Relaxed structures from a DFT study of Mg at the coincidence interface of Cu(111) with O-terminated α-quartz SiO2(0001)

They can include metastable forms and reference structures, such as a clean host or a free molecule. Learned potentials proposed many of the starting structures, and made any amorphous part.

A slab (Cu86MgO36Si15), relaxed in r2SCAN with the first 21 atoms held:
138
Lattice="7.585 4.3792 0 -7.585 4.3792 0 0 0 38.24" pbc="T T F"
Si -5.202 5.273 15.037
Si -0.145 5.273 15.037
Si 4.911 5.273 15.037
O -5.682 3.957 15.834
O -0.626 3.957 15.834
O 4.431 3.957 15.834
O -2.486 2.061 16.173
O 2.571 2.061 16.173
O 0.042 6.44 16.173
Cu -2.304 3.803 17.198
Cu 2.752 3.803 17.198
Cu 0.224 8.182 17.198
Cu -1.096 1.52 17.548
Cu -3.625 5.899 17.548
Cu 1.432 5.899 17.548
Cu 1.357 1.556 17.64
Cu -4.838 3.718 17.564
Cu 0.218 3.717 17.564
Cu 5.275 3.717 17.564
Cu -1.172 5.935 17.64
Cu 3.885 5.936 17.64
O -0.529 1.848 6.503
O -3.056 6.223 6.501
O 2.001 6.226 6.502
O -0.759 3.026 7.58
O 4.299 3.023 7.578
O 1.77 7.405 7.578
Si -0.222 1.57 8.067
Si -2.75 5.945 8.065
Si 2.307 5.949 8.067
O 1.27 1.401 8.599
O -1.258 5.778 8.598
O 3.799 5.782 8.6
O -3.756 5.069 8.972
O 1.302 5.072 8.973
O 6.358 5.072 8.973
Si -5.203 5.305 9.664
Si -0.146 5.305 9.664
Si 4.91 5.306 9.664
O -5.662 3.916 10.356
O -0.604 3.916 10.357
O 4.452 3.917 10.356
O -2.516 2.098 10.774
O 2.541 2.097 10.774
O 0.011 6.477 10.773
Si -1.568 3.215 11.455
Si 3.488 3.215 11.454
Si 0.959 7.594 11.454
O -2.507 4.339 12.132
O 2.549 4.339 12.132
O 0.021 8.718 12.132
O -0.624 2.504 12.558
O -3.152 6.883 12.557
O 1.904 6.882 12.557
Si -0.14 1.124 13.244
Si -2.668 5.504 13.243
Si 2.389 5.504 13.243
O 1.289 1.38 13.95
O -1.239 5.76 13.95
O 3.818 5.76 13.95
O -3.767 5.027 14.327
O 1.29 5.026 14.328
O 6.346 5.026 14.327
Cu 0.138 0.808 19.529
Cu -2.391 5.187 19.531
Cu 2.666 5.186 19.529
Cu -3.618 3.043 19.562
Cu -1.117 3.026 19.552
Cu 1.436 3.043 19.563
Cu 3.94 3.024 19.552
Cu -4.899 5.199 19.616
Cu 0.159 5.198 19.616
Cu 5.213 5.198 19.614
Cu -1.092 7.423 19.565
Cu 1.41 7.405 19.55
Cu -2.374 2.296 21.628
Cu 0.153 2.289 21.622
Cu 2.682 2.297 21.629
Cu -6.179 4.481 21.629
Cu -3.632 4.482 21.647
Cu -1.121 4.482 21.631
Cu 1.427 4.482 21.649
Cu 3.934 4.48 21.63
Cu 6.481 4.486 21.649
Cu -2.374 6.668 21.621
Cu 0.152 6.676 21.628
Cu 2.682 6.669 21.615
Cu -1.108 1.569 23.704
Cu 1.422 1.561 23.696
Cu 2.687 3.75 23.708
Cu -4.902 3.753 23.688
Cu -2.368 3.753 23.704
Cu 0.156 3.754 23.689
Cu 5.211 3.753 23.689
Cu -3.635 5.943 23.698
Cu -1.106 5.944 23.701
Cu 1.421 5.947 23.694
Cu 3.95 5.943 23.69
Cu 0.158 8.132 23.704
Cu 0.156 0.836 25.769
Cu -3.632 3.024 25.753
Cu -1.102 3.03 25.77
Cu 1.42 3.02 25.759
Cu 3.952 3.019 25.763
Cu -4.898 5.211 25.764
Cu -2.367 5.215 25.77
Cu 0.16 5.215 25.766
Cu 2.686 5.214 25.757
Cu 5.212 5.215 25.763
Cu -1.11 7.409 25.765
Cu 1.42 7.404 25.759
Cu -2.353 2.302 27.828
Cu 0.162 2.298 27.833
Cu 2.69 2.302 27.833
Cu -6.159 4.486 27.823
Cu -3.626 4.483 27.822
Cu -1.098 4.491 27.839
Cu 1.431 4.476 27.814
Cu 3.954 4.474 27.811
Cu 6.481 4.491 27.836
Cu -2.36 6.677 27.828
Cu 0.153 6.681 27.828
Cu 2.693 6.679 27.805
Cu -4.892 3.742 29.845
Cu 1.393 5.919 29.84
Cu 3.995 5.912 29.831
Cu -1.079 1.556 29.913
Cu 1.423 1.612 29.88
Cu -2.339 3.737 29.914
Cu 0.163 3.758 29.881
Cu 2.692 3.795 29.921
Cu 5.221 3.758 29.881
Cu -1.123 5.934 29.912
Cu -3.624 5.993 29.868
Cu 0.136 8.119 29.907
Cu -6.098 4.509 31.767
Cu -3.689 4.537 31.769
Mg 2.728 6.519 31.967

A slab (Cu87MgO36Si15), relaxed in r2SCAN with the first 21 atoms held:
139
Lattice="7.585 4.3792 0 -7.585 4.3792 0 0 0 38.24" pbc="T T F"
Si -5.202 5.273 15.037
Si -0.145 5.273 15.037
Si 4.911 5.273 15.037
O -5.682 3.957 15.834
O -0.626 3.957 15.834
O 4.431 3.957 15.834
O -2.486 2.061 16.173
O 2.571 2.061 16.173
O 0.042 6.44 16.173
Cu -2.304 3.803 17.198
Cu 2.752 3.803 17.198
Cu 0.224 8.182 17.198
Cu -1.096 1.52 17.548
Cu -3.625 5.899 17.548
Cu 1.432 5.899 17.548
Cu 1.357 1.556 17.64
Cu -4.838 3.718 17.564
Cu 0.218 3.717 17.564
Cu 5.275 3.717 17.564
Cu -1.172 5.935 17.64
Cu 3.885 5.936 17.64
O 1.792 5.121 6.379
O -2.198 5.681 6.535
O 0.149 1.986 6.812
Mg 0.359 3.861 6.756
O -1.759 4.243 7.075
O 0.24 7.959 7.445
Si 1.961 5.931 7.715
O 1.626 7.582 7.803
Si -0.076 0.831 7.859
Si -2.595 5.293 8.07
O 5.949 5.133 8.369
O -4.102 5.13 8.512
O 3.385 5.883 8.538
O 0.78 5.105 8.603
O 0.873 1.141 9.154
O -1.709 5.839 9.274
Si 4.744 5.52 9.366
Si -5.226 5.33 9.7
Si -0.218 5.447 9.821
O -2.39 2.415 10.296
O 4.48 4.266 10.368
O 2.761 2.286 10.501
O 0.325 6.694 10.631
O -5.234 4.065 10.704
O -0.373 4.096 10.671
Si -1.55 3.253 11.4
Si 3.61 3.341 11.364
Si 1.188 7.694 11.537
O -2.54 4.312 12.117
O -7.464 4.336 12.169
O 2.57 4.292 12.165
O -3.037 6.907 12.415
O -0.805 2.364 12.515
O 1.928 6.851 12.679
Si -2.658 5.526 13.181
Si -0.157 1.098 13.268
Si 2.4 5.444 13.282
O -1.229 5.737 13.922
O 3.84 5.738 13.941
O 1.25 1.427 13.995
O -3.792 5.108 14.259
O 1.302 4.973 14.367
O 6.355 4.972 14.364
Cu 0.137 0.809 19.529
Cu -2.39 5.189 19.531
Cu 2.666 5.188 19.53
Cu 1.41 7.406 19.549
Cu -3.618 3.045 19.562
Cu -1.117 3.028 19.55
Cu 1.437 3.045 19.562
Cu 3.94 3.026 19.551
Cu -4.899 5.201 19.614
Cu 0.159 5.199 19.615
Cu 5.213 5.199 19.614
Cu -1.091 7.425 19.563
Cu -2.374 2.298 21.628
Cu 0.152 2.292 21.619
Cu 2.682 2.3 21.628
Cu -6.179 4.484 21.626
Cu -3.632 4.486 21.645
Cu -1.12 4.484 21.631
Cu 3.935 4.482 21.632
Cu 6.48 4.487 21.65
Cu -2.373 6.672 21.619
Cu 0.153 6.678 21.627
Cu 2.682 6.671 21.614
Cu 1.426 4.483 21.65
Cu -1.11 1.572 23.703
Cu 1.42 1.567 23.691
Cu -4.902 3.756 23.684
Cu -2.369 3.757 23.701
Cu 0.154 3.757 23.692
Cu 2.687 3.752 23.711
Cu 5.211 3.756 23.693
Cu -3.635 5.95 23.693
Cu -1.105 5.947 23.699
Cu 1.421 5.949 23.694
Cu 3.948 5.945 23.691
Cu 0.158 8.135 23.701
Cu -3.634 3.027 25.749
Cu -4.899 5.22 25.75
Cu 0.155 0.841 25.762
Cu -1.108 3.032 25.769
Cu 1.419 3.025 25.764
Cu 3.953 3.025 25.77
Cu -2.367 5.221 25.762
Cu 0.162 5.218 25.766
Cu 2.686 5.216 25.763
Cu 5.21 5.218 25.766
Cu -1.105 7.411 25.765
Cu 1.422 7.407 25.754
Cu -2.365 2.301 27.834
Cu 0.158 2.303 27.828
Cu 2.69 2.303 27.833
Cu -6.16 4.493 27.806
Cu -3.627 4.492 27.805
Cu -1.099 4.495 27.827
Cu 1.429 4.486 27.827
Cu 3.954 4.487 27.828
Cu 6.481 4.494 27.827
Cu -2.36 6.681 27.827
Cu 0.162 6.681 27.834
Cu 2.692 6.678 27.807
Cu -4.894 3.763 29.805
Cu -1.081 1.56 29.904
Cu 1.417 1.613 29.88
Cu -2.328 3.747 29.881
Cu 0.161 3.762 29.871
Cu 2.69 3.786 29.905
Cu 5.219 3.761 29.872
Cu -1.123 5.939 29.903
Cu 1.397 5.926 29.88
Cu 3.985 5.923 29.881
Cu -3.624 5.992 29.877
Cu 0.125 8.128 29.883
Cu -6.109 4.475 31.745
Cu -3.669 4.474 31.745
Cu 2.697 6.737 31.744

A slab (Cu87O36Si15), relaxed in r2SCAN with the first 21 atoms held:
138
Lattice="7.585 4.3792 0 -7.585 4.3792 0 0 0 38.24" pbc="T T F"
Si -5.202 5.273 15.037
Si -0.145 5.273 15.037
Si 4.911 5.273 15.037
O -5.682 3.957 15.834
O -0.626 3.957 15.834
O 4.431 3.957 15.834
O -2.486 2.061 16.173
O 2.571 2.061 16.173
O 0.042 6.44 16.173
Cu -2.304 3.803 17.198
Cu 2.752 3.803 17.198
Cu 0.224 8.182 17.198
Cu -1.096 1.52 17.548
Cu -3.625 5.899 17.548
Cu 1.432 5.899 17.548
Cu 1.357 1.556 17.64
Cu -4.838 3.718 17.564
Cu 0.218 3.717 17.564
Cu 5.275 3.717 17.564
Cu -1.172 5.935 17.64
Cu 3.885 5.936 17.64
O -0.033 1.031 6.298
O 2.421 5.503 6.314
O -2.368 4.731 6.447
O -2.319 3.479 7.375
Si -0.132 0.624 7.804
Si 2.183 5.867 7.813
O 1.676 7.527 7.881
O 0.298 7.694 7.861
Si -2.662 4.938 8.04
O 5.992 4.981 8.501
O 1.018 5.067 8.622
O -4.115 5.25 8.572
O 3.483 5.892 8.789
O 0.879 1.338 8.867
O -1.585 5.638 8.982
Si 4.835 5.424 9.521
Si -5.324 5.439 9.629
Si -0.141 5.361 9.682
O -2.276 2.294 10.446
O 4.539 4.147 10.476
O 2.612 2.312 10.575
O -5.456 4.119 10.563
O -0.325 4.069 10.631
O 0.197 6.646 10.594
Si -1.457 3.257 11.435
Si 3.551 3.302 11.416
Si 1.075 7.671 11.458
O -2.496 4.299 12.123
O 2.557 4.314 12.194
O 0.038 8.687 12.17
O -3.141 6.848 12.486
O -0.702 2.435 12.599
O 1.918 6.873 12.582
Si -2.668 5.485 13.206
Si -0.151 1.087 13.268
Si 2.395 5.499 13.262
O -1.244 5.741 13.947
O 1.272 1.387 13.977
O 3.829 5.775 13.961
O -3.772 5.042 14.313
O 1.307 5.035 14.37
O 6.359 4.981 14.378
Cu 0.138 0.809 19.531
Cu -1.117 3.028 19.55
Cu -2.39 5.189 19.532
Cu 2.666 5.188 19.531
Cu 1.411 7.406 19.549
Cu -3.617 3.045 19.562
Cu 1.437 3.045 19.562
Cu 3.941 3.026 19.551
Cu -4.898 5.201 19.614
Cu 0.16 5.199 19.615
Cu 5.214 5.199 19.614
Cu -1.09 7.425 19.563
Cu -2.373 2.298 21.628
Cu 0.153 2.292 21.62
Cu 2.683 2.3 21.628
Cu -6.178 4.484 21.626
Cu -3.631 4.485 21.645
Cu -1.119 4.484 21.631
Cu 3.936 4.482 21.632
Cu -2.372 6.672 21.619
Cu 0.154 6.678 21.627
Cu 2.683 6.671 21.614
Cu 1.426 4.483 21.651
Cu 6.481 4.487 21.65
Cu -1.109 1.572 23.704
Cu 1.42 1.567 23.691
Cu -4.901 3.756 23.684
Cu -2.368 3.756 23.7
Cu 0.155 3.756 23.693
Cu 2.688 3.752 23.711
Cu 5.212 3.756 23.693
Cu -3.634 5.95 23.694
Cu -1.105 5.947 23.699
Cu 1.422 5.949 23.694
Cu 3.949 5.945 23.691
Cu 0.159 8.135 23.701
Cu -3.633 3.027 25.749
Cu -4.898 5.22 25.75
Cu 0.156 0.841 25.762
Cu -1.107 3.032 25.77
Cu 1.42 3.025 25.764
Cu 3.954 3.025 25.77
Cu -2.366 5.221 25.762
Cu 0.163 5.218 25.766
Cu 2.687 5.216 25.763
Cu 5.211 5.218 25.766
Cu -1.104 7.411 25.765
Cu 1.423 7.407 25.755
Cu -2.364 2.301 27.834
Cu 0.16 2.303 27.828
Cu 2.692 2.303 27.833
Cu -6.158 4.493 27.806
Cu -3.626 4.492 27.805
Cu -1.098 4.495 27.827
Cu 1.43 4.486 27.828
Cu 3.955 4.487 27.829
Cu 6.482 4.494 27.827
Cu -2.359 6.681 27.827
Cu 0.163 6.681 27.834
Cu 2.693 6.678 27.807
Cu -4.893 3.763 29.805
Cu -1.08 1.56 29.904
Cu 1.418 1.613 29.88
Cu -2.327 3.747 29.881
Cu 0.162 3.762 29.872
Cu 2.692 3.786 29.905
Cu 5.22 3.761 29.872
Cu -1.122 5.939 29.904
Cu 1.399 5.926 29.88
Cu 3.986 5.923 29.881
Cu -3.622 5.992 29.877
Cu 0.126 8.128 29.883
Cu -6.108 4.475 31.745
Cu -3.668 4.474 31.745
Cu 2.698 6.737 31.744

A slab (Cu87MgO36Si15), relaxed in r2SCAN with the first 21 atoms held:
139
Lattice="7.585 4.3792 0 -7.585 4.3792 0 0 0 38.24" pbc="T T F"
Si -5.202 5.273 15.037
Si -0.145 5.273 15.037
Si 4.911 5.273 15.037
O -5.682 3.957 15.834
O -0.626 3.957 15.834
O 4.431 3.957 15.834
O -2.486 2.061 16.173
O 2.571 2.061 16.173
O 0.042 6.44 16.173
Cu -2.304 3.803 17.198
Cu 2.752 3.803 17.198
Cu 0.224 8.182 17.198
Cu -1.096 1.52 17.548
Cu -3.625 5.899 17.548
Cu 1.432 5.899 17.548
Cu 1.357 1.556 17.64
Cu -4.838 3.718 17.564
Cu 0.218 3.717 17.564
Cu 5.275 3.717 17.564
Cu -1.172 5.935 17.64
Cu 3.885 5.936 17.64
O -0.529 1.848 6.505
O -3.055 6.229 6.505
O 2 6.226 6.505
O -0.758 3.026 7.583
O 4.3 3.026 7.585
O 1.77 7.404 7.582
Si -0.221 1.569 8.069
Si -2.748 5.947 8.069
Si 2.308 5.948 8.069
O 1.272 1.401 8.599
O -1.256 5.779 8.601
O 3.8 5.781 8.6
O -3.754 5.07 8.974
O 1.304 5.07 8.976
O 6.36 5.07 8.975
Si -5.202 5.305 9.665
Si -0.145 5.304 9.666
Si 4.912 5.305 9.665
O -5.661 3.917 10.357
O -0.602 3.915 10.358
O 4.453 3.917 10.357
O -2.516 2.098 10.775
O 2.541 2.097 10.775
O 0.013 6.476 10.776
Si -1.569 3.215 11.455
Si 3.488 3.216 11.455
Si 0.959 7.594 11.455
O -2.507 4.341 12.131
O 2.549 4.341 12.131
O 0.021 8.719 12.131
O -0.625 2.505 12.56
O -3.153 6.884 12.559
O 1.904 6.885 12.559
Si -0.14 1.125 13.244
Si -2.668 5.505 13.243
Si 2.389 5.505 13.243
O -1.239 5.76 13.95
O 3.818 5.76 13.949
O 1.289 1.38 13.95
O -3.767 5.026 14.327
O 1.29 5.026 14.327
O 6.346 5.026 14.328
Cu 0.138 0.809 19.53
Cu -2.391 5.188 19.53
Cu 2.665 5.189 19.53
Cu 1.41 7.407 19.549
Cu -3.62 3.044 19.564
Cu -1.118 3.027 19.552
Cu 1.437 3.045 19.561
Cu 3.939 3.026 19.553
Cu -4.9 5.201 19.616
Cu 0.157 5.199 19.616
Cu 5.213 5.199 19.614
Cu -1.092 7.424 19.563
Cu -2.377 2.296 21.63
Cu 0.151 2.291 21.62
Cu 2.678 2.299 21.63
Cu -6.18 4.483 21.63
Cu -3.633 4.485 21.645
Cu -1.124 4.483 21.63
Cu 1.423 4.484 21.648
Cu 3.932 4.483 21.632
Cu 6.479 4.486 21.648
Cu -2.376 6.67 21.618
Cu 0.153 6.678 21.624
Cu 2.679 6.671 21.618
Cu -1.112 1.569 23.704
Cu 1.417 1.565 23.697
Cu -4.902 3.757 23.688
Cu -2.372 3.754 23.703
Cu 0.152 3.755 23.691
Cu 2.682 3.753 23.712
Cu 5.208 3.756 23.691
Cu -1.106 5.948 23.69
Cu 1.418 5.949 23.696
Cu 3.945 5.946 23.697
Cu -3.639 5.95 23.696
Cu 0.156 8.134 23.703
Cu -2.367 5.222 25.748
Cu 0.151 0.838 25.768
Cu -3.637 3.027 25.761
Cu -1.11 3.026 25.769
Cu 1.412 3.021 25.767
Cu 3.944 3.028 25.769
Cu -4.902 5.22 25.761
Cu 0.155 5.215 25.761
Cu 2.68 5.216 25.769
Cu 5.202 5.216 25.768
Cu -1.112 7.409 25.759
Cu 1.421 7.408 25.753
Cu -2.369 2.299 27.842
Cu 0.154 2.3 27.844
Cu 2.684 2.304 27.841
Cu -6.163 4.491 27.818
Cu -3.616 4.501 27.801
Cu -1.106 4.485 27.816
Cu 1.419 4.479 27.825
Cu 3.947 4.487 27.845
Cu 6.468 4.493 27.824
Cu -2.374 6.684 27.815
Cu 0.159 6.681 27.818
Cu 2.686 6.68 27.819
Cu -4.877 3.777 29.805
Cu -1.16 5.921 29.849
Cu -1.092 1.568 29.913
Cu 1.414 1.612 29.899
Cu -2.341 3.74 29.899
Cu 0.152 3.772 29.903
Cu 2.689 3.777 29.914
Cu 5.22 3.753 29.904
Cu 1.412 5.908 29.87
Cu 3.98 5.926 29.901
Cu -3.638 5.99 29.894
Cu 0.115 8.157 29.87
Cu -6.127 4.452 31.785
Cu -3.675 4.478 31.773
Cu 2.667 6.743 31.783
Mg -0.008 6.594 31.991
